Relaxed point defects in Cd2OTe (I-42d)

Each is one defect in a periodic cell, named by the atoms that it adds and removes. Nearby atoms may have rearranged, and its site needn't be the most stable one. Unless it was free, the lattice is the bulk crystal's, which may come from another functional.

Lu in place of one Cd atom (Cd23LuO12Te12, charge +1), loosely relaxed in HSE06:
48
Lattice="2.898 -8.6941 -5.6642 2.898 8.6941 -5.6642 8.6941 -2.898 5.6642" pbc="T T T"
O 5.806 0.05 -11.264
O 5.793 -2.911 -8.481
Cd 4.335 -3.813 -7.07
Cd 7.235 -1.975 -7.074
Cd 4.331 1.986 -7.041
O 2.904 -2.872 -5.667
O 8.699 -2.882 -5.67
Te 5.804 0.021 -5.673
O 2.895 2.903 -5.654
Te 5.765 5.799 -5.651
Te 5.81 -5.792 -5.648
Cd 13.516 -4.446 -4.268
Cd 9.63 -1.442 -4.25
Cd 7.793 1.451 -4.258
Lu 3.695 -7.262 -4.217
Cd 7.8 -4.321 -4.235
Cd 3.836 -1.431 -4.246
Cd 3.825 4.321 -4.214
O 2.908 -5.824 -2.89
Te 11.64 -2.883 -2.852
Te 5.847 -8.705 -2.841
O 8.71 -5.782 -2.838
Te 5.796 -2.903 -2.843
O 2.901 0.006 -2.825
O 8.702 0.001 -2.841
Te 5.818 2.883 -2.846
Te 11.571 2.905 -2.791
Cd 7.269 -6.689 -1.419
Cd 4.342 -4.837 -1.39
Cd 10.154 -4.846 -1.424
Cd 1.457 -0.921 -1.43
Cd 7.245 -0.918 -1.437
Cd 4.364 0.91 -1.42
Cd 10.124 0.901 -1.396
Cd 7.225 4.888 -1.439
Te 8.717 -8.682 0.007
O 5.801 -5.795 -0.018
Te 8.69 -2.886 -0.011
O 5.809 -0.004 -0.003
Te 8.654 2.895 -0.029
Cd 10.62 -7.153 1.417
Cd 6.731 -4.356 1.405
Cd 4.908 -1.486 1.365
Cd 10.671 -1.461 1.413
Cd 6.72 1.435 1.433
O 5.799 -2.905 2.823
Te 8.715 -0.009 2.84
Cd 7.221 -1.958 4.215

Lu in place of one Cd atom (Cd23LuO12Te12, atomic moments summing to 0.5 μB), loosely relaxed in HSE06:
48
Lattice="2.898 -8.6941 -5.6642 2.898 8.6941 -5.6642 8.6941 -2.898 5.6642" pbc="T T T"
O 5.799 0.049 -11.269
O 5.791 -2.915 -8.488
Cd 4.337 -3.81 -7.074
Cd 7.228 -1.98 -7.082
Cd 4.336 1.982 -7.043
Te 5.811 -5.791 -5.66
O 8.695 -2.885 -5.683
Te 5.802 0.012 -5.67
Te 5.754 5.793 -5.656
Cd 13.515 -4.443 -4.266
Cd 3.82 -1.434 -4.252
Cd 9.615 -1.45 -4.257
Cd 7.794 1.46 -4.256
Lu 3.697 -7.258 -4.234
Cd 7.8 -4.313 -4.239
Cd 3.814 4.313 -4.221
O 2.902 -5.828 -2.907
O 8.707 -5.781 -2.852
Te 11.638 -2.882 -2.855
O 8.697 -0.001 -2.852
Te 5.857 -8.721 -2.834
Te 5.791 -2.905 -2.835
O 2.893 0.007 -2.833
Te 5.809 2.88 -2.826
Te 11.579 2.907 -2.785
Cd 7.273 -6.679 -1.424
Cd 10.15 -4.852 -1.437
Cd 4.335 -4.848 -1.399
Cd 1.455 -0.916 -1.433
Cd 7.252 -0.915 -1.436
Cd 4.357 0.9 -1.427
Cd 10.123 0.891 -1.41
Cd 7.234 4.887 -1.438
Te 8.703 -8.685 -0.004
O 5.798 -5.796 -0.025
O 11.595 -5.77 -0.015
Te 8.688 -2.893 -0.013
O 5.808 -0.002 -0.012
O 11.587 0.001 -0.001
Te 8.656 2.888 -0.03
Cd 10.618 -7.147 1.408
Cd 6.726 -4.358 1.395
Cd 4.915 -1.484 1.358
Cd 10.669 -1.454 1.41
Cd 6.715 1.435 1.421
O 5.795 -2.907 2.812
Te 8.712 -0.006 2.849
Cd 7.215 -1.968 4.206

Mo in place of one Cd atom (Cd23MoO12Te12, charge +4), loosely relaxed in r2SCAN:
48
Lattice="2.898 -8.6941 -5.6642 2.898 8.6941 -5.6642 8.6941 -2.898 5.6642" pbc="T T T"
O 5.78 -2.936 -8.408
Cd 4.223 -3.823 -7.139
Cd 7.147 -2.008 -6.999
Cd 4.32 1.873 -6.887
Te 5.74 -5.902 -5.762
Te 11.418 0.016 -5.757
O 8.642 -2.866 -5.655
Te 5.975 0.095 -5.557
O 2.882 2.846 -5.586
O 8.735 2.937 -5.563
Te 5.635 5.837 -5.477
O 3.149 -8.309 -5.31
Cd 3.905 -1.444 -4.419
Mo 4.071 -7.216 -4.29
Cd 7.773 -4.312 -4.246
Cd 9.496 -1.415 -4.216
Cd 13.511 -4.425 -4.116
Cd 7.896 1.549 -4.069
Cd 3.711 4.205 -4.089
O 3.12 -6.109 -3.311
O 8.699 -5.775 -2.917
Te 5.708 -2.97 -2.885
Te 11.633 -2.756 -2.921
O 2.983 -0.066 -2.921
Te 5.707 -8.538 -2.811
Te 11.548 2.721 -2.76
O 8.634 5.823 -2.84
O 8.646 -0.031 -2.739
Te 5.797 2.902 -2.723
Cd 1.62 -1.168 -1.688
Cd 10.188 -4.76 -1.587
Cd 4.44 0.755 -1.522
Cd 7.315 -6.46 -1.362
Cd 7.189 -1.026 -1.411
Cd 7.233 4.952 -1.368
Cd 10.062 0.773 -1.266
Cd 4.407 -4.655 -1.093
O 11.562 -5.737 -0.107
Te 8.656 -2.965 -0.029
O 5.782 -0.031 0.023
Te 8.729 2.959 -0.041
Cd 10.472 -7.13 1.148
Cd 4.877 -1.496 1.343
Cd 6.736 1.477 1.343
Cd 10.649 -1.595 1.366
Cd 6.793 -4.344 1.553
Te 8.764 -0.009 2.699
Cd 7.135 -1.749 4.064

Mo in place of one Cd atom (Cd23MoO12Te12, charge +2), relaxed in r2SCAN:
48
Lattice="2.898 -8.6941 -5.6642 2.898 8.6941 -5.6642 8.6941 -2.898 5.6642" pbc="T T T"
O 5.831 -2.921 -8.405
Cd 7.291 -1.902 -7.095
Cd 4.416 -3.877 -6.994
Cd 4.342 1.888 -6.899
O 8.672 -2.892 -5.67
Te 11.453 -0.02 -5.725
Te 5.865 0.007 -5.566
O 2.897 2.9 -5.617
Te 5.728 5.775 -5.607
O 3.028 -8.408 -5.492
Te 5.694 -5.965 -5.541
Mo 3.715 -7.259 -4.26
Cd 7.779 -4.375 -4.294
Cd 3.807 -1.465 -4.266
Cd 9.507 -1.452 -4.212
Cd 7.821 1.518 -4.162
Cd 3.782 4.296 -4.155
Cd 13.532 -4.398 -4.066
O 3.016 -6.064 -3.079
Te 5.697 -8.562 -2.977
O 8.733 -5.779 -2.881
Te 5.776 -2.952 -2.874
Te 11.616 -2.798 -2.847
O 2.916 -0.008 -2.839
O 8.685 0.012 -2.786
Te 11.61 2.826 -2.82
Te 5.796 2.914 -2.743
Cd 7.255 -6.625 -1.478
Cd 10.193 -4.849 -1.495
Cd 1.498 -0.989 -1.501
Cd 7.234 -0.964 -1.425
Cd 4.367 0.88 -1.424
Cd 10.124 0.879 -1.352
Cd 7.265 4.931 -1.401
Cd 4.379 -4.818 -1.316
O 5.818 -5.802 0.011
O 11.609 -5.781 -0.049
Te 8.695 -2.93 -0.026
O 5.82 -0.009 -0.018
Te 8.762 2.983 -0.011
Cd 10.552 -7.218 1.204
Cd 6.728 1.481 1.347
Cd 6.748 -4.348 1.434
Cd 10.664 -1.501 1.401
Cd 4.868 -1.43 1.363
O 5.772 -2.872 2.788
Te 8.75 0.056 2.766
Cd 7.186 -1.802 4.074

Mo in place of one Cd atom (Cd23MoO12Te12, charge +3, atomic moments summing to 0.8 μB), loosely relaxed in r2SCAN:
48
Lattice="2.898 -8.6941 -5.6642 2.898 8.6941 -5.6642 8.6941 -2.898 5.6642" pbc="T T T"
O 5.799 -2.939 -8.405
Cd 7.223 -1.92 -7.084
Cd 4.334 -3.876 -7.042
Cd 4.298 1.856 -6.897
Te 5.767 -5.937 -5.656
O 8.646 -2.869 -5.688
Te 11.423 0.004 -5.726
Te 5.897 0.054 -5.599
O 2.878 2.865 -5.598
Te 5.672 5.805 -5.509
O 3.086 -8.397 -5.387
Cd 3.859 -1.447 -4.358
Mo 3.872 -7.244 -4.285
Cd 7.798 -4.342 -4.284
Cd 9.488 -1.442 -4.223
Cd 13.475 -4.457 -4.09
Cd 7.855 1.526 -4.126
Cd 3.733 4.237 -4.118
O 3.034 -6.075 -3.238
Te 5.753 -8.526 -2.882
O 8.722 -5.774 -2.9
Te 5.755 -2.956 -2.898
Te 11.616 -2.803 -2.884
O 2.961 -0.036 -2.883
O 8.664 -0.014 -2.77
Te 11.585 2.781 -2.757
Te 5.792 2.905 -2.74
Cd 1.598 -1.095 -1.594
Cd 10.193 -4.822 -1.531
Cd 4.423 0.827 -1.488
Cd 7.294 -6.542 -1.418
Cd 7.215 -0.998 -1.417
Cd 7.229 4.939 -1.406
Cd 10.084 0.811 -1.309
Cd 4.458 -4.674 -1.145
O 11.59 -5.772 -0.071
Te 8.675 -2.967 -0.019
O 5.811 -0.014 -0.005
Te 8.724 2.972 -0.044
O 5.859 -5.777 0.079
Cd 10.498 -7.157 1.199
Cd 6.733 1.487 1.34
Cd 10.648 -1.556 1.39
Cd 4.872 -1.43 1.363
Cd 6.786 -4.339 1.526
Te 8.751 0.029 2.736
O 5.744 -2.86 2.805
Cd 7.123 -1.733 4.056

Mo in place of one Cd atom (Cd23MoO12Te12, charge +3, atomic moments summing to 0.8 μB), loosely relaxed in HSE06:
48
Lattice="2.898 -8.6941 -5.6642 2.898 8.6941 -5.6642 8.6941 -2.898 5.6642" pbc="T T T"
O 5.796 -2.951 -8.384
Cd 7.229 -1.911 -7.083
Cd 4.343 -3.911 -7.023
Cd 4.247 1.821 -6.86
O 8.648 -2.863 -5.682
Te 11.42 0.015 -5.72
Te 5.78 -5.964 -5.637
Te 5.91 0.053 -5.582
O 8.763 2.922 -5.572
Te 5.678 5.8 -5.495
O 3.115 -8.397 -5.384
Cd 3.865 -1.454 -4.365
Mo 3.893 -7.252 -4.297
Cd 7.788 -4.34 -4.282
Cd 9.502 -1.422 -4.231
Cd 13.442 -4.489 -4.055
Cd 7.828 1.527 -4.127
Cd 3.747 4.24 -4.116
O 3.058 -6.085 -3.293
Te 5.755 -8.529 -2.892
O 8.72 -5.769 -2.903
Te 5.763 -2.943 -2.906
Te 11.599 -2.781 -2.903
O 2.965 -0.038 -2.892
O 8.665 -0.007 -2.773
Te 11.581 2.78 -2.753
Te 5.797 2.909 -2.748
Cd 1.621 -1.113 -1.605
Cd 10.195 -4.803 -1.543
Cd 4.426 0.825 -1.489
Cd 7.284 -6.544 -1.424
Cd 7.229 -1.01 -1.417
Cd 7.229 4.928 -1.4
Cd 10.084 0.839 -1.32
Cd 4.502 -4.622 -1.116
O 11.591 -5.771 -0.087
Te 8.72 2.959 -0.056
Te 8.683 -2.966 -0.031
O 5.814 -0.027 -0.008
O 11.545 -0.026 0.082
Cd 10.468 -7.135 1.171
Cd 6.737 1.478 1.342
Cd 10.619 -1.552 1.405
Cd 4.857 -1.434 1.358
Cd 6.81 -4.337 1.532
Te 8.742 0.033 2.74
O 5.736 -2.863 2.799
Cd 7.097 -1.718 4.042

Mo in place of one Cd atom (Cd23MoO12Te12, charge +2), loosely relaxed in HSE06:
48
Lattice="2.898 -8.6941 -5.6642 2.898 8.6941 -5.6642 8.6941 -2.898 5.6642" pbc="T T T"
O 5.824 -2.933 -8.39
Cd 7.287 -1.884 -7.094
Cd 4.408 -3.906 -6.989
Cd 4.323 1.866 -6.889
O 8.669 -2.887 -5.668
Te 11.456 -0.014 -5.719
Te 5.863 0.013 -5.562
O 2.891 2.9 -5.609
Te 5.736 5.761 -5.605
O 3.051 -8.411 -5.478
Te 5.693 -5.974 -5.536
Mo 3.704 -7.255 -4.263
Cd 7.764 -4.372 -4.292
Cd 3.824 -1.463 -4.277
Cd 9.526 -1.446 -4.216
Cd 7.804 1.512 -4.164
Cd 13.514 -4.421 -4.052
Cd 3.796 4.296 -4.149
O 3.029 -6.062 -3.097
Te 5.683 -8.554 -2.98
O 8.725 -5.783 -2.887
Te 5.783 -2.942 -2.885
Te 11.619 -2.799 -2.863
O 2.928 -0.009 -2.843
O 8.685 0.01 -2.786
Te 11.605 2.834 -2.818
Te 5.799 2.918 -2.745
Cd 7.247 -6.642 -1.485
Cd 10.19 -4.842 -1.505
Cd 1.532 -1.009 -1.502
Cd 7.234 -0.972 -1.422
Cd 4.366 0.895 -1.42
Cd 10.128 0.893 -1.355
Cd 7.262 4.918 -1.401
Cd 4.418 -4.797 -1.318
O 11.606 -5.78 -0.056
O 5.827 -5.802 0.02
Te 8.7 -2.928 -0.03
O 5.816 -0.01 -0.014
Te 8.758 2.98 -0.01
Cd 10.535 -7.2 1.2
Cd 6.76 -4.337 1.437
Cd 10.649 -1.502 1.408
Cd 4.845 -1.43 1.357
Cd 6.747 1.473 1.351
O 5.764 -2.861 2.789
Te 8.747 0.045 2.758
Cd 7.174 -1.781 4.072

Mo in place of one Cd atom (Cd23MoO12Te12, charge +4), loosely relaxed in HSE06:
48
Lattice="2.898 -8.6941 -5.6642 2.898 8.6941 -5.6642 8.6941 -2.898 5.6642" pbc="T T T"
O 5.776 -2.956 -8.402
Cd 4.215 -3.859 -7.143
Cd 7.154 -2.022 -7.01
Cd 4.212 1.763 -6.817
Te 5.778 -5.91 -5.794
Te 11.376 0.013 -5.763
O 8.645 -2.871 -5.662
Te 5.987 0.093 -5.599
O 2.842 2.841 -5.556
O 8.769 2.954 -5.515
Te 5.623 5.855 -5.414
O 3.18 -8.305 -5.263
Cd 3.94 -1.457 -4.459
Mo 4.088 -7.209 -4.301
Cd 7.764 -4.32 -4.258
Cd 9.479 -1.399 -4.227
Cd 13.464 -4.469 -4.077
Cd 7.86 1.552 -4.072
Cd 3.728 4.196 -4.093
O 3.147 -6.103 -3.393
O 3.02 -0.074 -2.959
O 8.691 -5.767 -2.915
Te 5.715 -2.964 -2.888
Te 11.617 -2.759 -2.945
Te 5.715 -8.498 -2.777
O 8.622 5.824 -2.845
O 8.645 -0.02 -2.743
Te 11.572 2.69 -2.745
Te 5.788 2.9 -2.704
Cd 1.74 -1.285 -1.769
Cd 10.171 -4.736 -1.593
Cd 4.451 0.763 -1.533
Cd 7.293 -6.454 -1.368
Cd 7.198 -1.03 -1.415
Cd 7.235 4.923 -1.37
Cd 10.056 0.79 -1.27
Cd 4.505 -4.52 -0.963
O 11.56 -5.732 -0.134
Te 8.733 2.955 -0.052
Te 8.656 -2.98 -0.031
O 5.785 -0.025 0.015
Cd 10.424 -7.103 1.087
Cd 6.735 1.497 1.332
Cd 10.611 -1.601 1.397
Cd 4.878 -1.457 1.366
Cd 6.846 -4.338 1.6
Te 8.727 -0.003 2.7
Cd 7.074 -1.689 4.029

V in place of one Cd atom (Cd23O12Te12V, charge +3), loosely relaxed in r2SCAN:
48
Lattice="2.898 -8.6941 -5.6642 2.898 8.6941 -5.6642 8.6941 -2.898 5.6642" pbc="T T T"
O 5.801 -2.891 -8.442
Cd 4.276 -3.782 -7.142
Cd 7.2 -1.961 -7.037
Cd 4.285 1.844 -6.923
Te 5.69 -5.92 -5.724
O 8.639 -2.886 -5.66
Te 11.421 0.001 -5.673
Te 5.904 0.061 -5.568
O 2.885 2.871 -5.613
O 8.746 2.92 -5.566
Te 5.657 5.816 -5.51
O 3.172 -8.343 -5.243
Cd 3.826 -1.463 -4.375
V 4.028 -7.246 -4.279
Cd 7.738 -4.361 -4.284
Cd 9.49 -1.47 -4.183
Cd 13.594 -4.307 -4.143
Cd 7.857 1.527 -4.106
Cd 3.723 4.242 -4.119
O 3.106 -6.159 -3.356
O 8.685 -5.795 -2.918
Te 5.725 -2.949 -2.891
Te 11.593 -2.846 -2.86
O 2.943 -0.037 -2.905
O 8.628 5.833 -2.855
Te 5.723 -8.53 -2.836
O 8.661 -0.013 -2.754
Te 11.636 2.738 -2.841
Te 5.791 2.914 -2.728
Cd 1.565 -1.087 -1.618
Cd 10.13 -4.856 -1.503
Cd 4.392 0.822 -1.494
Cd 7.292 -6.555 -1.387
Cd 7.196 -0.974 -1.409
Cd 7.244 4.933 -1.368
Cd 10.103 0.855 -1.328
Cd 4.45 -4.68 -1.134
O 11.56 -5.801 -0.072
Te 8.647 -2.95 -0.033
O 5.78 0 0.008
Te 8.794 3.003 -0.021
Cd 10.636 -7.306 1.225
Cd 6.759 1.505 1.315
Cd 10.646 -1.553 1.358
Cd 4.845 -1.437 1.366
Cd 6.787 -4.339 1.543
Te 8.747 0.021 2.715
Cd 7.094 -1.713 4.058

V in place of one Cd atom (Cd23O12Te12V, charge +1, atomic moments summing to 1.8 μB), relaxed in r2SCAN:
48
Lattice="2.898 -8.6941 -5.6642 2.898 8.6941 -5.6642 8.6941 -2.898 5.6642" pbc="T T T"
O 5.807 -2.899 -8.457
Cd 4.355 -3.843 -7.074
Cd 7.235 -1.922 -7.065
Cd 4.394 1.945 -7.072
O 8.67 -2.884 -5.674
Te 11.495 0.019 -5.691
O 2.945 2.898 -5.681
O 8.673 2.904 -5.67
Te 5.775 5.781 -5.668
Te 5.712 -5.898 -5.615
Te 5.787 0.015 -5.592
O 2.993 -8.447 -5.443
V 3.826 -7.242 -4.253
Cd 7.76 -4.365 -4.296
Cd 13.589 -4.302 -4.154
Cd 3.758 -1.485 -4.232
Cd 9.56 -1.455 -4.217
Cd 7.789 1.484 -4.206
Cd 3.803 4.335 -4.214
O 2.991 -6.02 -3.081
Te 5.718 -8.623 -2.929
O 8.694 -5.796 -2.883
Te 5.779 -2.938 -2.856
Te 11.577 -2.868 -2.81
O 2.882 -0.005 -2.82
O 8.685 0.014 -2.803
Te 5.802 2.925 -2.771
Cd 7.217 -6.652 -1.469
Cd 4.324 -4.906 -1.438
Cd 10.131 -4.899 -1.44
Cd 1.435 -0.871 -1.38
Cd 7.238 -0.945 -1.42
Cd 4.356 0.892 -1.424
Cd 10.157 0.91 -1.4
Cd 7.272 4.92 -1.387
O 11.586 -5.817 -0.027
Te 8.684 -2.922 -0.007
O 5.803 -0.007 -0.003
Te 8.767 2.956 0.007
Cd 10.647 -7.292 1.325
Cd 6.708 -4.355 1.44
Cd 4.892 -1.455 1.406
Cd 10.717 -1.482 1.363
Cd 6.744 1.461 1.375
Te 8.75 -5.803 2.846
Te 8.736 -0.007 2.776
O 5.819 -2.865 2.853
Cd 7.258 -1.885 4.25

V in place of one Cd atom (Cd23O12Te12V, charge +2, atomic moments summing to 0.9 μB), loosely relaxed in r2SCAN:
48
Lattice="2.898 -8.6941 -5.6642 2.898 8.6941 -5.6642 8.6941 -2.898 5.6642" pbc="T T T"
O 5.801 -2.893 -8.432
Cd 7.255 -1.915 -7.086
Cd 4.376 -3.844 -7.035
Cd 4.351 1.918 -6.999
O 8.655 -2.886 -5.673
Te 11.476 0.009 -5.653
O 2.912 2.896 -5.655
Te 5.705 -5.925 -5.585
Te 5.838 0.038 -5.613
O 8.693 2.907 -5.649
Te 5.715 5.759 -5.625
O 3.095 -8.373 -5.185
Cd 7.758 -4.36 -4.278
Cd 3.836 -1.462 -4.295
V 3.853 -7.214 -4.178
Cd 9.507 -1.474 -4.195
Cd 7.809 1.509 -4.174
Cd 3.741 4.309 -4.172
Cd 13.53 -4.312 -4.091
O 3.067 -6.056 -3.079
Te 5.763 -8.587 -2.897
O 8.709 -5.787 -2.877
O 2.934 -0.003 -2.867
Te 5.767 -2.943 -2.847
Te 11.562 -2.845 -2.791
O 8.675 0.017 -2.79
Te 5.779 2.925 -2.775
Te 11.602 2.855 -2.845
Cd 1.546 -1.029 -1.553
Cd 7.266 -6.624 -1.426
Cd 4.363 -4.85 -1.36
Cd 10.143 -4.886 -1.439
Cd 7.225 -0.937 -1.418
Cd 4.365 0.902 -1.44
Cd 10.126 0.893 -1.368
Cd 7.237 4.913 -1.398
O 11.596 -5.805 -0.025
Te 8.65 -2.922 -0.006
O 5.808 0.022 -0.01
Te 8.776 3.002 -0.008
Cd 10.645 -7.261 1.308
Cd 10.691 -1.521 1.346
Cd 4.83 -1.424 1.324
Cd 6.703 -4.327 1.436
Cd 6.753 1.503 1.352
O 5.717 -2.858 2.779
Te 8.774 0.037 2.752
Cd 7.077 -1.702 4.018

V in place of one Cd atom (Cd23O12Te12V, charge +3), loosely relaxed in HSE06:
48
Lattice="2.898 -8.6941 -5.6642 2.898 8.6941 -5.6642 8.6941 -2.898 5.6642" pbc="T T T"
O 5.794 -2.901 -8.424
Cd 4.292 -3.834 -7.12
Cd 7.21 -1.95 -7.049
Cd 4.21 1.779 -6.863
Te 5.729 -5.939 -5.733
O 8.634 -2.882 -5.66
Te 11.402 0.005 -5.686
Te 5.907 0.05 -5.581
O 8.771 2.927 -5.536
Te 5.664 5.819 -5.482
O 3.191 -8.354 -5.224
Cd 3.847 -1.469 -4.392
V 4.05 -7.256 -4.306
Cd 7.726 -4.368 -4.293
Cd 9.479 -1.446 -4.197
Cd 13.55 -4.338 -4.104
Cd 7.821 1.529 -4.108
Cd 3.733 4.249 -4.119
O 3.111 -6.186 -3.446
O 8.683 -5.787 -2.917
Te 5.742 -2.935 -2.896
Te 11.574 -2.833 -2.886
O 2.968 -0.038 -2.922
O 8.619 5.83 -2.863
Te 5.729 -8.521 -2.833
O 8.655 -0.004 -2.753
Te 11.641 2.732 -2.819
Te 5.788 2.925 -2.732
Cd 1.64 -1.146 -1.656
Cd 10.139 -4.831 -1.524
Cd 4.407 0.831 -1.494
Cd 7.27 -6.559 -1.404
Cd 7.211 -0.995 -1.402
Cd 7.24 4.921 -1.366
Cd 10.094 0.873 -1.329
Cd 4.531 -4.584 -1.055
O 11.567 -5.796 -0.093
Te 8.657 -2.966 -0.025
O 5.788 -0.008 0.005
Te 8.783 2.999 -0.016
O 11.544 -0.022 0.08
Cd 10.584 -7.278 1.17
Cd 6.755 1.505 1.319
Cd 10.614 -1.553 1.383
Cd 4.831 -1.413 1.382
Cd 6.826 -4.339 1.571
Te 8.732 0.028 2.722
Cd 7.051 -1.676 4.029

V in place of one Cd atom (Cd23O12Te12V, charge +2, atomic moments summing to 0.9 μB), relaxed in HSE06:
48
Lattice="2.898 -8.6941 -5.6642 2.898 8.6941 -5.6642 8.6941 -2.898 5.6642" pbc="T T T"
O 5.796 -2.901 -8.416
Cd 7.254 -1.905 -7.08
Cd 4.369 -3.869 -7.029
Cd 4.331 1.901 -6.99
O 8.651 -2.885 -5.665
Te 5.698 -5.937 -5.578
Te 5.846 0.039 -5.609
Te 11.481 0.015 -5.644
O 2.903 2.902 -5.649
O 8.704 2.902 -5.643
Te 5.724 5.75 -5.633
O 3.118 -8.38 -5.176
Cd 7.747 -4.363 -4.272
Cd 3.849 -1.463 -4.3
V 3.843 -7.221 -4.166
Cd 9.52 -1.459 -4.205
Cd 7.79 1.506 -4.178
Cd 3.754 4.316 -4.172
Cd 13.518 -4.324 -4.073
O 3.077 -6.05 -3.081
Te 5.749 -8.571 -2.899
O 8.708 -5.79 -2.876
Te 5.776 -2.927 -2.858
O 2.941 -0.001 -2.873
Te 11.552 -2.838 -2.807
O 8.672 0.02 -2.792
Te 11.597 2.849 -2.844
Te 5.781 2.931 -2.775
Cd 1.567 -1.042 -1.562
Cd 7.265 -6.642 -1.429
Cd 10.144 -4.872 -1.444
Cd 4.391 -4.837 -1.356
Cd 7.23 -0.948 -1.415
Cd 4.367 0.915 -1.44
Cd 10.124 0.906 -1.372
Cd 7.236 4.909 -1.396
O 11.597 -5.805 -0.03
Te 8.667 -2.929 -0.012
O 5.806 0.02 -0.011
Te 8.767 2.989 -0.007
Cd 10.626 -7.252 1.294
Cd 4.814 -1.428 1.312
Cd 6.715 -4.324 1.438
Cd 10.677 -1.515 1.352
Cd 6.763 1.492 1.359
Te 8.773 0.031 2.745
O 5.713 -2.85 2.775
Cd 7.061 -1.679 4.01

V in place of one Cd atom (Cd23O12Te12V, charge +1, atomic moments summing to 1.8 μB), relaxed in HSE06:
48
Lattice="2.898 -8.6941 -5.6642 2.898 8.6941 -5.6642 8.6941 -2.898 5.6642" pbc="T T T"
O 5.809 -2.9 -8.459
Cd 4.356 -3.852 -7.076
Cd 7.24 -1.917 -7.067
Cd 4.376 1.921 -7.07
O 8.675 -2.883 -5.671
Te 11.501 0.019 -5.685
O 2.938 2.896 -5.68
Te 5.785 5.775 -5.669
Te 5.705 -5.893 -5.607
Te 5.786 0.01 -5.594
O 2.994 -8.46 -5.443
V 3.799 -7.238 -4.251
Cd 7.751 -4.363 -4.293
Cd 13.576 -4.317 -4.159
Cd 3.773 -1.483 -4.237
Cd 9.57 -1.449 -4.219
Cd 7.773 1.485 -4.21
Cd 3.82 4.336 -4.221
O 2.984 -6.011 -3.071
Te 5.713 -8.623 -2.932
O 8.693 -5.795 -2.879
Te 5.782 -2.932 -2.861
Te 11.575 -2.88 -2.825
O 2.892 -0.001 -2.823
O 8.687 0.02 -2.805
Te 5.797 2.918 -2.775
Cd 7.219 -6.674 -1.47
Cd 4.349 -4.893 -1.439
Cd 10.13 -4.887 -1.438
Cd 1.462 -0.881 -1.375
Cd 7.24 -0.948 -1.421
Cd 4.356 0.904 -1.417
Cd 10.159 0.926 -1.404
Cd 7.266 4.905 -1.393
O 5.788 -5.792 -0.002
O 11.586 -5.818 -0.027
Te 8.685 -2.915 -0.009
O 5.805 -0.008 0
Te 8.757 2.95 0.006
Cd 10.633 -7.28 1.331
Cd 6.727 -4.349 1.439
Cd 4.877 -1.457 1.403
Cd 10.703 -1.479 1.368
Cd 6.752 1.461 1.38
Te 8.732 -0.009 2.778
Te 8.751 -5.791 2.854
O 5.815 -2.864 2.852
Cd 7.251 -1.873 4.249

Bi in place of one Cd atom (BiCd23O12Te12, charge +3), loosely relaxed in r2SCAN:
48
Lattice="2.898 -8.6941 -5.6642 2.898 8.6941 -5.6642 8.6941 -2.898 5.6642" pbc="T T T"
O 5.844 0.052 -11.215
O 5.815 -2.937 -8.488
Cd 7.306 -1.989 -7.195
Cd 4.366 -3.915 -7.143
Cd 4.234 2.098 -7.115
Te 5.907 0.129 -5.911
O 2.996 -2.806 -5.815
Te 11.15 0.156 -5.817
O 8.646 -2.947 -5.745
Te 5.696 -6.046 -5.623
Te 5.735 5.99 -5.406
Cd 3.93 -1.275 -4.456
Cd 7.716 -4.392 -4.392
Cd 13.525 -4.489 -4.279
Cd 2.203 -4.081 -4.274
Cd 9.398 -1.519 -4.25
Cd 7.739 1.503 -4.247
Cd 3.784 4.246 -4.225
Bi 3.873 -7.518 -3.847
O 2.902 -5.752 -2.967
Te 5.706 -2.94 -2.957
Te 11.647 -2.729 -3.047
O 8.746 -5.676 -2.904
O 2.871 -0.073 -2.911
O 8.601 -0.015 -2.87
Te 11.655 2.674 -2.78
Te 5.685 2.798 -2.754
O 8.8 5.728 -2.679
Te 6.563 -8.731 -2.409
Cd 10.312 -4.738 -1.599
Cd 7.203 -1 -1.481
Cd 1.42 -0.949 -1.481
Cd 7.268 -5.906 -1.369
Cd 4.33 0.682 -1.435
Cd 10.001 0.79 -1.37
Cd 7.229 4.79 -1.439
Cd 4.174 -4.647 -1.271
Cd 10.097 -10.612 -1.217
Te 8.651 -2.993 -0.05
O 5.834 -0.068 -0.019
O 11.513 -0.037 0.026
Te 8.657 2.842 0.002
O 5.693 -5.624 0.055
Cd 5.214 -1.608 1.396
Cd 10.588 -1.492 1.426
Cd 6.648 1.415 1.432
Cd 6.815 -4.422 1.603
Te 8.611 -0.066 2.869

Bi in place of one Cd atom (BiCd23O12Te12, charge +2, atomic moments summing to 0.7 μB), loosely relaxed in r2SCAN:
48
Lattice="2.898 -8.6941 -5.6642 2.898 8.6941 -5.6642 8.6941 -2.898 5.6642" pbc="T T T"
O 5.777 -2.921 -8.469
Cd 4.339 -3.907 -7.104
Cd 7.229 -1.973 -7.119
Cd 4.298 2.096 -7.086
Te 5.828 0.097 -5.773
O 2.945 -2.864 -5.749
O 8.658 -2.905 -5.713
Te 5.738 -5.973 -5.608
O 8.647 3.001 -5.598
Te 5.737 5.896 -5.472
Cd 3.886 -1.391 -4.373
Cd 13.518 -4.46 -4.279
Cd 7.779 -4.339 -4.29
Cd 9.524 -1.44 -4.302
Cd 7.748 1.494 -4.23
Cd 3.765 4.279 -4.199
Bi 3.82 -7.415 -4.009
O 8.732 -5.736 -2.869
Te 5.758 -2.922 -2.904
Te 11.633 -2.782 -2.945
O 2.9 -0.064 -2.885
O 8.65 -0.008 -2.871
O 2.929 -5.678 -2.826
Te 11.591 2.743 -2.79
Te 5.707 2.835 -2.765
O 8.742 5.783 -2.745
Te 6.162 -8.678 -2.592
Cd 10.241 -4.8 -1.516
Cd 1.468 -1.002 -1.496
Cd 7.239 -0.972 -1.464
Cd 4.344 0.736 -1.427
Cd 10.043 0.815 -1.372
Cd 7.215 4.855 -1.442
Cd 7.285 -6.315 -1.34
Cd 4.274 -4.698 -1.277
Te 8.595 -8.578 -0.018
Te 8.678 -2.952 -0.022
O 0.066 -0.061 -0.001
O 5.839 -0.04 -0.016
O 11.543 -0.014 0.024
Te 8.646 2.872 -0.02
Cd 10.733 -7.129 1.365
Cd 5.056 -1.502 1.415
Cd 10.657 -1.506 1.406
Cd 6.681 1.436 1.419
Cd 6.774 -4.358 1.53
Te 8.667 -0.057 2.803
Cd 7.259 -1.969 4.336
